Relaxed structures from a DFT study of the etch step *AlF + *F → AlF2(g) (the Al is an adatom, and takes F from the terrace) on RuAl(110) with 9.0 F per nm² on its terrace

They can include metastable forms and reference structures, such as a clean host or a free molecule. Learned potentials proposed many of the starting structures, and made any amorphous part.

A slab (Al33F10Ru32), relaxed in r2SCAN+rVV10 with the first 32 atoms held:
75
Lattice="11.9071 0 0 -5.9535 8.4196 0 0 0 22.5" pbc="T T F"
Al 1.488 0 6
Al 4.465 0 6
Al 7.442 0 6
Al 10.419 0 6
Ru 0 2.105 6
Ru 2.977 2.105 6
Ru 5.954 2.105 6
Ru 8.93 2.105 6
Al -1.488 4.21 6
Al 1.488 4.21 6
Al 4.465 4.21 6
Al 7.442 4.21 6
Ru -2.977 6.315 6
Ru 0 6.315 6
Ru 2.977 6.315 6
Ru 5.954 6.315 6
Ru 0 0 8.105
Ru 2.977 0 8.105
Ru 5.954 0 8.105
Ru 8.93 0 8.105
Al -1.488 2.105 8.105
Al 1.488 2.105 8.105
Al 4.465 2.105 8.105
Al 7.442 2.105 8.105
Ru -2.977 4.21 8.105
Ru 0 4.21 8.105
Ru 2.977 4.21 8.105
Ru 5.954 4.21 8.105
Al -4.465 6.315 8.105
Al -1.488 6.315 8.105
Al 1.488 6.315 8.105
Al 4.465 6.315 8.105
Al 10.481 0.037 10.091
Al 7.365 0.055 10.113
Al 7.507 4.227 10.107
Al 4.419 4.258 10.086
Ru -0.016 2.104 10.226
Ru 3.039 2.084 10.22
Al -1.484 4.221 10.152
Al 1.468 4.192 10.156
Ru 0.026 6.307 10.235
Al -4.434 8.418 10.164
Al -1.493 8.414 10.207
Ru 8.928 2.088 10.275
Ru 5.914 2.159 10.326
Ru -2.993 6.315 10.256
Ru 5.936 6.306 10.344
Ru 2.983 6.402 10.314
Ru 3.011 8.317 12.034
Ru 5.96 4.132 12.068
Ru 5.936 8.384 12.144
Al 1.496 2.082 12.157
Ru 3.006 4.163 12.186
Ru 8.954 4.173 12.203
Al -1.481 6.423 12.218
Ru 0.09 8.399 12.212
Ru 2.952 0.004 12.282
Ru -0.024 4.113 12.309
Al 10.408 2.029 12.432
Al 7.501 2.058 12.389
Al 1.45 6.177 12.382
Al 7.444 6.241 12.457
Al 4.416 2.088 12.609
Al 4.411 6.138 12.696
F 6.12 1.924 13.647
F -1.466 5.345 13.614
F 8.833 2.259 13.652
F 5.926 6.51 13.666
F -0.589 1.41 13.814
F -3.506 6.897 13.792
F 0.709 6.952 13.79
F 3.441 7.123 13.817
F 3.63 1.28 13.965
Al 1.807 4.005 14.198
F 1.589 3.999 15.818

A slab (Al33F10Ru32, net moment 1.3 μB), relaxed in r2SCAN+rVV10 with the first 32 atoms held:
75
Lattice="11.9071 0 0 -5.9535 8.4196 0 0 0 22.5" pbc="T T F"
Al 1.488 0 6
Al 4.465 0 6
Al 7.442 0 6
Al 10.419 0 6
Ru 0 2.105 6
Ru 2.977 2.105 6
Ru 5.954 2.105 6
Ru 8.93 2.105 6
Al -1.488 4.21 6
Al 1.488 4.21 6
Al 4.465 4.21 6
Al 7.442 4.21 6
Ru -2.977 6.315 6
Ru 0 6.315 6
Ru 2.977 6.315 6
Ru 5.954 6.315 6
Ru 0 0 8.105
Ru 2.977 0 8.105
Ru 5.954 0 8.105
Ru 8.93 0 8.105
Al -1.488 2.105 8.105
Al 1.488 2.105 8.105
Al 4.465 2.105 8.105
Al 7.442 2.105 8.105
Ru -2.977 4.21 8.105
Ru 0 4.21 8.105
Ru 2.977 4.21 8.105
Ru 5.954 4.21 8.105
Al -4.465 6.315 8.105
Al -1.488 6.315 8.105
Al 1.488 6.315 8.105
Al 4.465 6.315 8.105
Al 7.353 0.045 10.115
Al 10.486 0.051 10.083
Al 4.396 4.244 10.061
Al 7.528 4.215 10.1
Al 1.524 0.01 10.163
Ru -0.007 2.105 10.227
Ru 3.044 2.081 10.228
Al -1.488 4.215 10.156
Al 1.475 4.19 10.168
Ru 0.027 6.297 10.235
Al -1.486 8.41 10.217
Ru 8.917 2.074 10.284
Ru 5.918 2.17 10.344
Ru -3.005 6.319 10.266
Ru 3.003 6.414 10.321
Ru 5.932 6.296 10.392
Ru 5.935 4.186 12.038
Ru 3.015 8.315 12.034
Ru 5.939 8.366 12.137
Al 1.506 2.109 12.161
Ru -2.949 4.181 12.214
Ru 3.045 4.193 12.204
Al -1.478 6.439 12.216
Ru 0.099 8.407 12.227
Ru 2.946 0.019 12.292
Ru -0.033 4.118 12.32
Al 10.403 2.029 12.412
Al 7.489 2.088 12.417
Al 1.438 6.172 12.364
Al 7.467 6.254 12.52
Al 4.436 2.088 12.619
Al 4.373 6.169 12.847
F -1.46 5.366 13.617
F 6.137 1.833 13.678
F 8.84 2.269 13.661
F 5.932 6.549 13.724
F -0.533 1.495 13.786
F -3.489 6.929 13.84
F 0.728 6.942 13.79
F 3.45 7.223 13.912
F 3.619 1.301 13.969
Al 1.844 4.057 14.207
F 1.591 4.045 15.822

A slab (Al33F10Ru32), relaxed in r2SCAN+rVV10 with the first 32 atoms held:
75
Lattice="11.9071 0 0 -5.9535 8.4196 0 0 0 22.5" pbc="T T F"
Al 1.488 0 6
Al 4.465 0 6
Al 7.442 0 6
Al 10.419 0 6
Ru 0 2.105 6
Ru 2.977 2.105 6
Ru 5.954 2.105 6
Ru 8.93 2.105 6
Al -1.488 4.21 6
Al 1.488 4.21 6
Al 4.465 4.21 6
Al 7.442 4.21 6
Ru -2.977 6.315 6
Ru 0 6.315 6
Ru 2.977 6.315 6
Ru 5.954 6.315 6
Ru 0 0 8.105
Ru 2.977 0 8.105
Ru 5.954 0 8.105
Ru 8.93 0 8.105
Al -1.488 2.105 8.105
Al 1.488 2.105 8.105
Al 4.465 2.105 8.105
Al 7.442 2.105 8.105
Ru -2.977 4.21 8.105
Ru 0 4.21 8.105
Ru 2.977 4.21 8.105
Ru 5.954 4.21 8.105
Al -4.465 6.315 8.105
Al -1.488 6.315 8.105
Al 1.488 6.315 8.105
Al 4.465 6.315 8.105
Al 4.469 4.235 10.049
Al 1.571 0.015 10.125
Al 7.357 0.011 10.111
Al 10.422 0.071 10.065
Al -1.496 4.211 10.092
Ru 2.96 2.111 10.235
Ru 5.972 2.104 10.229
Al 1.504 4.232 10.154
Al 7.429 4.226 10.162
Al -1.493 8.4 10.209
Ru 0.05 2.106 10.324
Ru 8.886 2.093 10.324
Ru -3 6.296 10.269
Ru 0.028 6.292 10.29
Ru 2.982 6.38 10.323
Ru 5.94 6.385 10.315
Ru 2.959 8.387 12.028
Ru 5.943 8.372 12.049
Ru -0.066 4.174 12.141
Al 4.469 1.872 12.183
Ru 3.136 4.131 12.168
Ru -2.889 4.154 12.153
Ru 5.771 4.151 12.179
Al -1.496 6.514 12.248
Ru -3.129 8.4 12.291
Ru 0.139 8.401 12.27
Al 10.428 1.986 12.403
Al 7.408 6.053 12.447
Al 7.389 2.264 12.541
Al 1.523 2.244 12.568
Al 1.574 6.085 12.57
Al 4.461 6.307 12.631
F -0.145 2.314 13.648
F 9.116 2.337 13.644
F -1.55 5.382 13.59
F 3.034 6.884 13.688
F -3.719 6.877 13.775
F 0.555 6.854 13.783
F 5.594 7.078 13.782
F 6.764 1.334 13.893
F 2.222 1.351 13.912
Al 4.484 3.854 14.241
F 4.453 3.689 15.868

A slab (Al33F10Ru32), relaxed in r2SCAN+rVV10 with the first 32 atoms held:
75
Lattice="11.9071 0 0 -5.9535 8.4196 0 0 0 22.5" pbc="T T F"
Al 1.488 0 6
Al 4.465 0 6
Al 7.442 0 6
Al 10.419 0 6
Ru 0 2.105 6
Ru 2.977 2.105 6
Ru 5.954 2.105 6
Ru 8.93 2.105 6
Al -1.488 4.21 6
Al 1.488 4.21 6
Al 4.465 4.21 6
Al 7.442 4.21 6
Ru -2.977 6.315 6
Ru 0 6.315 6
Ru 2.977 6.315 6
Ru 5.954 6.315 6
Ru 0 0 8.105
Ru 2.977 0 8.105
Ru 5.954 0 8.105
Ru 8.93 0 8.105
Al -1.488 2.105 8.105
Al 1.488 2.105 8.105
Al 4.465 2.105 8.105
Al 7.442 2.105 8.105
Ru -2.977 4.21 8.105
Ru 0 4.21 8.105
Ru 2.977 4.21 8.105
Ru 5.954 4.21 8.105
Al -4.465 6.315 8.105
Al -1.488 6.315 8.105
Al 1.488 6.315 8.105
Al 4.465 6.315 8.105
Al -1.464 4.182 10.122
Al 4.439 4.182 10.12
Al 7.443 4.162 10.088
Al 1.488 8.408 10.139
Ru -0.03 2.087 10.238
Ru 3.006 2.087 10.239
Al 1.488 4.182 10.19
Ru -0.023 6.313 10.237
Ru 2.999 6.313 10.237
Al -4.465 8.399 10.151
Al -1.482 8.391 10.156
Al 4.459 8.391 10.156
Ru 5.929 2.098 10.284
Ru 8.954 2.097 10.283
Ru -2.977 6.298 10.272
Ru 5.954 6.297 10.273
Ru -2.993 4.293 12.101
Ru 5.969 4.294 12.098
Ru 5.991 0.024 12.184
Ru 8.893 0.026 12.182
Ru -0.033 0.102 12.197
Ru 3.01 0.102 12.197
Al 1.487 2.193 12.173
Al 1.489 6.192 12.172
Ru -0.088 4.199 12.309
Ru 3.064 4.198 12.309
Al 7.442 2.229 12.369
Al -1.508 6.441 12.438
Al 4.484 6.441 12.438
Al -4.465 6.508 12.37
Al 4.541 2.175 12.534
Al 10.344 2.175 12.534
F 8.763 1.859 13.649
F -3.15 6.13 13.602
F 6.126 6.139 13.603
F 1.483 7.258 13.582
F 6.122 1.858 13.65
F -0.692 5.76 13.847
F 3.665 5.763 13.846
F -0.622 1.425 13.852
F 3.599 1.426 13.852
Al 1.488 3.993 14.178
F 1.488 4.177 15.8

A slab (Al33F10Ru32, net moment 1.4 μB), relaxed in r2SCAN+rVV10 with the first 32 atoms held:
75
Lattice="11.9071 0 0 -5.9535 8.4196 0 0 0 22.5" pbc="T T F"
Al 1.488 0 6
Al 4.465 0 6
Al 7.442 0 6
Al 10.419 0 6
Ru 0 2.105 6
Ru 2.977 2.105 6
Ru 5.954 2.105 6
Ru 8.93 2.105 6
Al -1.488 4.21 6
Al 1.488 4.21 6
Al 4.465 4.21 6
Al 7.442 4.21 6
Ru -2.977 6.315 6
Ru 0 6.315 6
Ru 2.977 6.315 6
Ru 5.954 6.315 6
Ru 0 0 8.105
Ru 2.977 0 8.105
Ru 5.954 0 8.105
Ru 8.93 0 8.105
Al -1.488 2.105 8.105
Al 1.488 2.105 8.105
Al 4.465 2.105 8.105
Al 7.442 2.105 8.105
Ru -2.977 4.21 8.105
Ru 0 4.21 8.105
Ru 2.977 4.21 8.105
Ru 5.954 4.21 8.105
Al -4.465 6.315 8.105
Al -1.488 6.315 8.105
Al 1.488 6.315 8.105
Al 4.465 6.315 8.105
Al 10.432 0.068 10.037
Al 4.469 4.223 10.049
Al 1.582 0.008 10.123
Al 7.337 0.006 10.101
Al -1.503 4.209 10.102
Ru 2.955 2.111 10.235
Ru 5.97 2.105 10.223
Al 1.508 4.231 10.155
Al 7.434 4.216 10.181
Al -1.495 8.4 10.214
Ru -3.003 6.294 10.264
Ru 0.032 6.287 10.292
Ru 2.993 6.392 10.348
Ru 5.929 6.387 10.333
Ru 0.05 2.094 10.353
Ru 8.893 2.064 10.352
Ru 2.97 8.399 12.004
Ru 5.927 8.382 12.038
Ru -0.048 4.177 12.15
Al 4.47 1.867 12.179
Ru -2.878 4.149 12.177
Ru 3.138 4.134 12.185
Ru 5.739 4.167 12.201
Al -1.498 6.523 12.236
Ru -3.139 8.403 12.302
Ru 0.149 8.404 12.275
Al 7.422 6.035 12.439
Al 10.443 2.015 12.471
Al 7.367 2.299 12.525
Al 1.538 2.25 12.605
Al 1.58 6.091 12.595
Al 4.47 6.311 12.709
F -1.552 5.398 13.583
F -0.105 2.352 13.69
F 9.166 2.413 13.696
F 3.019 6.884 13.712
F -3.743 6.878 13.776
F 0.547 6.862 13.793
F 5.565 7.144 13.83
F 2.245 1.344 13.937
F 6.824 1.333 13.882
Al 4.493 3.832 14.273
F 4.434 3.636 15.895

A slab (Al33F10Ru32, net moment 1.4 μB), relaxed in r2SCAN+rVV10 with the first 32 atoms held:
75
Lattice="11.9071 0 0 -5.9535 8.4196 0 0 0 22.5" pbc="T T F"
Al 1.488 0 6
Al 4.465 0 6
Al 7.442 0 6
Al 10.419 0 6
Ru 0 2.105 6
Ru 2.977 2.105 6
Ru 5.954 2.105 6
Ru 8.93 2.105 6
Al -1.488 4.21 6
Al 1.488 4.21 6
Al 4.465 4.21 6
Al 7.442 4.21 6
Ru -2.977 6.315 6
Ru 0 6.315 6
Ru 2.977 6.315 6
Ru 5.954 6.315 6
Ru 0 0 8.105
Ru 2.977 0 8.105
Ru 5.954 0 8.105
Ru 8.93 0 8.105
Al -1.488 2.105 8.105
Al 1.488 2.105 8.105
Al 4.465 2.105 8.105
Al 7.442 2.105 8.105
Ru -2.977 4.21 8.105
Ru 0 4.21 8.105
Ru 2.977 4.21 8.105
Ru 5.954 4.21 8.105
Al -4.465 6.315 8.105
Al -1.488 6.315 8.105
Al 1.488 6.315 8.105
Al 4.465 6.315 8.105
Al 10.419 0.055 10.033
Al 4.465 4.227 10.047
Al 1.584 0.004 10.112
Al 7.347 0.004 10.112
Al -1.488 4.207 10.104
Ru 2.957 2.104 10.233
Ru 5.974 2.104 10.232
Al 1.497 4.219 10.165
Al 7.434 4.219 10.164
Al -1.488 8.397 10.211
Ru -3.009 6.29 10.284
Ru 0.033 6.29 10.284
Ru 2.986 6.38 10.33
Ru 5.944 6.381 10.33
Ru 0.04 2.076 10.355
Ru 8.89 2.076 10.356
Ru 2.996 8.404 12.02
Ru 5.934 8.403 12.02
Al 4.465 1.855 12.183
Ru 3.152 4.127 12.181
Ru 5.778 4.126 12.181
Ru -2.91 4.182 12.163
Ru -0.068 4.182 12.163
Al -1.488 6.531 12.235
Ru -3.135 8.402 12.287
Ru 0.159 8.401 12.287
Al 10.419 2.04 12.472
Al 1.528 2.268 12.584
Al 7.401 2.268 12.586
Al 1.586 6.075 12.557
Al 7.345 6.075 12.556
Al 4.466 6.289 12.613
F -1.487 5.398 13.576
F -0.159 2.388 13.697
F 9.09 2.388 13.697
F 3.154 6.922 13.717
F 5.776 6.923 13.718
F -3.619 6.874 13.798
F 0.643 6.874 13.799
F 2.177 1.333 13.92
F 6.754 1.332 13.921
Al 4.466 3.83 14.252
F 4.467 3.68 15.881

A slab (Al32F8Ru32, net moment 2.2 μB), relaxed in r2SCAN+rVV10 with the first 32 atoms held:
72
Lattice="11.9071 0 0 -5.9535 8.4196 0 0 0 22.5" pbc="T T F"
Al 1.488 0 6
Al 4.465 0 6
Al 7.442 0 6
Al 10.419 0 6
Ru 0 2.105 6
Ru 2.977 2.105 6
Ru 5.954 2.105 6
Ru 8.93 2.105 6
Al -1.488 4.21 6
Al 1.488 4.21 6
Al 4.465 4.21 6
Al 7.442 4.21 6
Ru -2.977 6.315 6
Ru 0 6.315 6
Ru 2.977 6.315 6
Ru 5.954 6.315 6
Ru 0 0 8.105
Ru 2.977 0 8.105
Ru 5.954 0 8.105
Ru 8.93 0 8.105
Al -1.488 2.105 8.105
Al 1.488 2.105 8.105
Al 4.465 2.105 8.105
Al 7.442 2.105 8.105
Ru -2.977 4.21 8.105
Ru 0 4.21 8.105
Ru 2.977 4.21 8.105
Ru 5.954 4.21 8.105
Al -4.465 6.315 8.105
Al -1.488 6.315 8.105
Al 1.488 6.315 8.105
Al 4.465 6.315 8.105
Al 1.468 0.041 10.107
Al 10.424 0.003 10.113
Al -1.43 4.236 10.13
Al 4.399 4.239 10.125
Al 7.453 4.284 10.063
Al 4.514 0.04 10.156
Ru 2.982 2.101 10.228
Al 1.488 4.217 10.167
Ru 2.975 6.324 10.204
Al 1.464 8.418 10.191
Ru -0.027 2.102 10.259
Ru 8.906 2.123 10.346
Ru 6.006 2.163 10.348
Ru -0.022 6.331 10.279
Ru 5.963 6.327 10.25
Ru -2.977 6.357 10.309
Ru 5.973 3.979 12.099
Ru 8.899 4.087 12.095
Ru -3.038 8.328 12.117
Ru 0.014 4.196 12.233
Ru 2.966 4.225 12.249
Ru 3.106 8.353 12.171
Ru 5.961 8.355 12.159
Ru 5.898 0.028 12.305
Al 1.491 2.04 12.313
Al 4.315 2.04 12.338
Al 4.496 6.199 12.306
Al 1.534 6.458 12.254
Al 7.38 6.148 12.431
Al -1.403 2.089 12.463
Al -1.511 6.196 12.472
Al 7.544 1.971 12.741
F 1.427 5.376 13.649
F 6.002 6.491 13.642
F -3.218 6.57 13.643
F 0.078 2.137 13.666
F 2.886 2.117 13.654
F 9.233 1.739 13.796
F -0.69 6.966 13.824
F 6.596 1.346 14.059

A slab (Al32F8Ru32, net moment 0.9 μB), relaxed in r2SCAN+rVV10 with the first 32 atoms held:
72
Lattice="11.9071 0 0 -5.9535 8.4196 0 0 0 22.5" pbc="T T F"
Al 1.488 0 6
Al 4.465 0 6
Al 7.442 0 6
Al 10.419 0 6
Ru 0 2.105 6
Ru 2.977 2.105 6
Ru 5.954 2.105 6
Ru 8.93 2.105 6
Al -1.488 4.21 6
Al 1.488 4.21 6
Al 4.465 4.21 6
Al 7.442 4.21 6
Ru -2.977 6.315 6
Ru 0 6.315 6
Ru 2.977 6.315 6
Ru 5.954 6.315 6
Ru 0 0 8.105
Ru 2.977 0 8.105
Ru 5.954 0 8.105
Ru 8.93 0 8.105
Al -1.488 2.105 8.105
Al 1.488 2.105 8.105
Al 4.465 2.105 8.105
Al 7.442 2.105 8.105
Ru -2.977 4.21 8.105
Ru 0 4.21 8.105
Ru 2.977 4.21 8.105
Ru 5.954 4.21 8.105
Al -4.465 6.315 8.105
Al -1.488 6.315 8.105
Al 1.488 6.315 8.105
Al 4.465 6.315 8.105
Al 1.489 0.001 10.137
Al 4.465 0.002 10.136
Al 7.442 0.001 10.135
Al 10.419 0.001 10.136
Al -1.488 4.211 10.135
Al 1.488 4.211 10.134
Al 4.465 4.211 10.134
Al 7.443 4.211 10.135
Ru 0 2.105 10.258
Ru 2.977 2.105 10.259
Ru 5.954 2.106 10.259
Ru 8.931 2.105 10.259
Ru -2.976 6.316 10.258
Ru 0 6.316 10.259
Ru 2.977 6.315 10.26
Ru 5.954 6.315 10.259
Ru 0 4.207 12.169
Ru 2.977 4.207 12.169
Ru 5.954 4.207 12.17
Ru 8.93 4.207 12.171
Ru -2.976 8.417 12.172
Ru 0 8.417 12.17
Ru 2.977 8.417 12.17
Ru 5.953 8.416 12.171
Al 1.489 2.1 12.372
Al 4.466 2.1 12.373
Al 7.443 2.1 12.374
Al 10.42 2.101 12.373
Al -4.464 6.311 12.371
Al -1.487 6.311 12.372
Al 1.489 6.311 12.374
Al 4.466 6.311 12.375
F 0.004 2.089 13.653
F 2.984 2.087 13.654
F 5.96 2.096 13.654
F 8.934 2.094 13.654
F -2.969 6.347 13.653
F 0.008 6.346 13.653
F 2.982 6.347 13.654
F 5.953 6.344 13.654

A slab (Al32F8Ru32, net moment 0.1 μB), relaxed in r2SCAN+rVV10 with the first 32 atoms held:
72
Lattice="11.9071 0 0 -5.9535 8.4196 0 0 0 22.5" pbc="T T F"
Al 1.488 0 6
Al 4.465 0 6
Al 7.442 0 6
Al 10.419 0 6
Ru 0 2.105 6
Ru 2.977 2.105 6
Ru 5.954 2.105 6
Ru 8.93 2.105 6
Al -1.488 4.21 6
Al 1.488 4.21 6
Al 4.465 4.21 6
Al 7.442 4.21 6
Ru -2.977 6.315 6
Ru 0 6.315 6
Ru 2.977 6.315 6
Ru 5.954 6.315 6
Ru 0 0 8.105
Ru 2.977 0 8.105
Ru 5.954 0 8.105
Ru 8.93 0 8.105
Al -1.488 2.105 8.105
Al 1.488 2.105 8.105
Al 4.465 2.105 8.105
Al 7.442 2.105 8.105
Ru -2.977 4.21 8.105
Ru 0 4.21 8.105
Ru 2.977 4.21 8.105
Ru 5.954 4.21 8.105
Al -4.465 6.315 8.105
Al -1.488 6.315 8.105
Al 1.488 6.315 8.105
Al 4.465 6.315 8.105
Al 7.486 0.026 10.136
Al 4.448 0.054 10.11
Al 1.47 4.248 10.123
Al 4.493 4.225 10.121
Al 1.469 0.007 10.185
Al 10.42 0.021 10.169
Al -1.496 4.231 10.192
Al 7.443 4.237 10.15
Ru 2.972 6.315 10.228
Ru 5.943 6.323 10.159
Ru 0.019 2.115 10.258
Ru 2.957 2.128 10.295
Ru 5.964 2.102 10.269
Ru 8.915 2.124 10.262
Ru -2.947 6.34 10.256
Ru -0.014 6.348 10.292
Ru 3.01 4.129 12.128
Ru 0.012 8.311 12.11
Ru 0.109 4.136 12.219
Ru 8.827 4.197 12.245
Ru 5.937 4.293 12.201
Al 7.377 6.316 12.217
Ru -2.896 8.314 12.197
Ru 2.978 8.395 12.228
Al -1.489 2.194 12.251
Al 4.438 6.247 12.282
Ru 5.91 8.281 12.256
Al 1.528 1.885 12.448
Al 4.525 2.024 12.364
Al 7.36 2.013 12.441
Al -1.448 6.102 12.428
Al 1.57 6.24 12.353
F 3.151 2.239 13.602
F 0.201 6.44 13.608
F 2.938 6.475 13.63
F 10.329 1.14 13.653
F 5.818 1.983 13.674
F 0.63 2.654 13.769
F 8.264 2.733 13.782
F -2.428 6.743 13.761

A slab (Al32F8Ru32, net moment 0.1 μB), relaxed in r2SCAN+rVV10 with the first 32 atoms held:
72
Lattice="11.9071 0 0 -5.9535 8.4196 0 0 0 22.5" pbc="T T F"
Al 1.488 0 6
Al 4.465 0 6
Al 7.442 0 6
Al 10.419 0 6
Ru 0 2.105 6
Ru 2.977 2.105 6
Ru 5.954 2.105 6
Ru 8.93 2.105 6
Al -1.488 4.21 6
Al 1.488 4.21 6
Al 4.465 4.21 6
Al 7.442 4.21 6
Ru -2.977 6.315 6
Ru 0 6.315 6
Ru 2.977 6.315 6
Ru 5.954 6.315 6
Ru 0 0 8.105
Ru 2.977 0 8.105
Ru 5.954 0 8.105
Ru 8.93 0 8.105
Al -1.488 2.105 8.105
Al 1.488 2.105 8.105
Al 4.465 2.105 8.105
Al 7.442 2.105 8.105
Ru -2.977 4.21 8.105
Ru 0 4.21 8.105
Ru 2.977 4.21 8.105
Ru 5.954 4.21 8.105
Al -4.465 6.315 8.105
Al -1.488 6.315 8.105
Al 1.488 6.315 8.105
Al 4.465 6.315 8.105
Al 4.437 4.197 10.124
Al 7.46 4.173 10.123
Al 1.448 8.398 10.138
Al 4.481 8.369 10.112
Ru 2.988 2.097 10.159
Ru 5.958 2.105 10.228
Al -1.481 4.19 10.192
Al 1.487 4.184 10.15
Al -4.447 8.414 10.186
Al -1.489 8.399 10.168
Ru -0.028 2.082 10.253
Ru 8.945 2.076 10.288
Ru -2.996 6.306 10.259
Ru 0.016 6.297 10.262
Ru 2.966 6.318 10.268
Ru 5.972 6.292 10.294
Ru 8.923 0.101 12.115
Ru 5.923 4.285 12.13
Ru 5.948 0.022 12.226
Ru 11.825 0.102 12.198
Al 1.548 2.095 12.215
Ru 2.99 4.12 12.203
Ru 0.104 4.221 12.245
Ru 8.821 4.28 12.219
Ru 3.022 0.137 12.255
Al 4.494 2.17 12.285
Al 7.366 2.169 12.347
Al -1.489 6.222 12.252
Al -1.529 2.312 12.419
Al 1.571 6.406 12.438
Al 4.404 6.383 12.362
Al -4.504 6.532 12.446
F 5.994 1.957 13.627
F 8.733 1.987 13.607
F 5.78 6.191 13.602
F 3.116 6.487 13.673
F -1.391 7.27 13.657
F -0.544 1.683 13.755
F 0.683 5.681 13.784
F -3.608 5.765 13.769

A slab (Al32F8Ru32, net moment 0.1 μB), relaxed in r2SCAN+rVV10 with the first 32 atoms held:
72
Lattice="11.9071 0 0 -5.9535 8.4196 0 0 0 22.5" pbc="T T F"
Al 1.488 0 6
Al 4.465 0 6
Al 7.442 0 6
Al 10.419 0 6
Ru 0 2.105 6
Ru 2.977 2.105 6
Ru 5.954 2.105 6
Ru 8.93 2.105 6
Al -1.488 4.21 6
Al 1.488 4.21 6
Al 4.465 4.21 6
Al 7.442 4.21 6
Ru -2.977 6.315 6
Ru 0 6.315 6
Ru 2.977 6.315 6
Ru 5.954 6.315 6
Ru 0 0 8.105
Ru 2.977 0 8.105
Ru 5.954 0 8.105
Ru 8.93 0 8.105
Al -1.488 2.105 8.105
Al 1.488 2.105 8.105
Al 4.465 2.105 8.105
Al 7.442 2.105 8.105
Ru -2.977 4.21 8.105
Ru 0 4.21 8.105
Ru 2.977 4.21 8.105
Ru 5.954 4.21 8.105
Al -4.465 6.315 8.105
Al -1.488 6.315 8.105
Al 1.488 6.315 8.105
Al 4.465 6.315 8.105
Al 10.414 0.006 10.13
Al -1.49 4.191 10.117
Al -4.445 8.406 10.13
Al 1.469 8.416 10.143
Al 1.496 4.208 10.166
Al 4.472 4.199 10.156
Al 7.428 4.21 10.156
Ru -2.969 6.306 10.25
Ru -0.01 6.303 10.239
Ru 2.979 6.32 10.202
Ru 5.958 6.32 10.231
Al -1.487 8.409 10.183
Ru 0.008 2.095 10.284
Ru 2.963 2.106 10.26
Ru 5.968 2.102 10.276
Ru 8.92 2.105 10.269
Ru 0.007 0.02 12.149
Ru 2.892 0.035 12.218
Ru 6.018 0.013 12.228
Ru -2.942 4.242 12.156
Ru -0.064 4.24 12.174
Ru 5.943 4.207 12.223
Ru 3.008 4.373 12.223
Ru 2.974 8.249 12.182
Al 4.436 2.021 12.274
Al 1.438 6.266 12.313
Al 7.439 6.295 12.316
Al -1.515 6.432 12.332
Al 4.541 6.352 12.329
Al 10.37 2.052 12.361
Al 7.533 2.151 12.432
Al 1.484 2.262 12.415
F -0.133 2.094 13.594
F -0.214 6.178 13.637
F -3.015 6.27 13.604
F 6.079 6.271 13.631
F 9.112 2.391 13.668
F 4.687 3.004 13.697
F 6.733 1.391 13.801
F 2.394 1.574 13.771

A slab (Al32F8Ru32, net moment 0.7 μB), relaxed in r2SCAN+rVV10 with the first 32 atoms held:
72
Lattice="11.9071 0 0 -5.9535 8.4196 0 0 0 22.5" pbc="T T F"
Al 1.488 0 6
Al 4.465 0 6
Al 7.442 0 6
Al 10.419 0 6
Ru 0 2.105 6
Ru 2.977 2.105 6
Ru 5.954 2.105 6
Ru 8.93 2.105 6
Al -1.488 4.21 6
Al 1.488 4.21 6
Al 4.465 4.21 6
Al 7.442 4.21 6
Ru -2.977 6.315 6
Ru 0 6.315 6
Ru 2.977 6.315 6
Ru 5.954 6.315 6
Ru 0 0 8.105
Ru 2.977 0 8.105
Ru 5.954 0 8.105
Ru 8.93 0 8.105
Al -1.488 2.105 8.105
Al 1.488 2.105 8.105
Al 4.465 2.105 8.105
Al 7.442 2.105 8.105
Ru -2.977 4.21 8.105
Ru 0 4.21 8.105
Ru 2.977 4.21 8.105
Ru 5.954 4.21 8.105
Al -4.465 6.315 8.105
Al -1.488 6.315 8.105
Al 1.488 6.315 8.105
Al 4.465 6.315 8.105
Al 4.518 0.032 10.137
Al 1.453 0.054 10.115
Al -1.533 4.25 10.125
Al 4.487 4.244 10.139
Al 1.516 4.252 10.083
Al 7.451 0.024 10.161
Al 10.39 0.029 10.151
Al 7.431 4.231 10.188
Ru -0.006 6.306 10.243
Ru 2.984 6.322 10.229
Ru 5.962 6.338 10.243
Ru -0.005 2.15 10.316
Ru 2.979 2.114 10.296
Ru 5.934 2.112 10.268
Ru 8.957 2.12 10.256
Ru -2.989 6.365 10.266
Ru 0.055 4.106 12.091
Ru 2.938 4.103 12.131
Ru -2.991 8.108 12.145
Al 7.485 2.265 12.23
Ru -2.9 4.323 12.241
Ru 5.919 8.331 12.173
Ru 0.032 8.365 12.221
Ru 2.975 8.396 12.237
Ru 5.837 4.143 12.252
Al 1.524 6.214 12.316
Al 4.381 6.236 12.318
Al 1.51 1.85 12.418
Al 7.328 6.144 12.388
Al -1.331 6.238 12.404
Al 4.399 1.869 12.471
Al 10.395 2.028 12.497
F 7.454 1.132 13.583
F 0.164 2.312 13.62
F 2.811 2.319 13.634
F 2.943 6.431 13.62
F 5.698 6.459 13.639
F 0.176 6.457 13.653
F 5.313 2.653 13.775
F 9.539 2.762 13.85
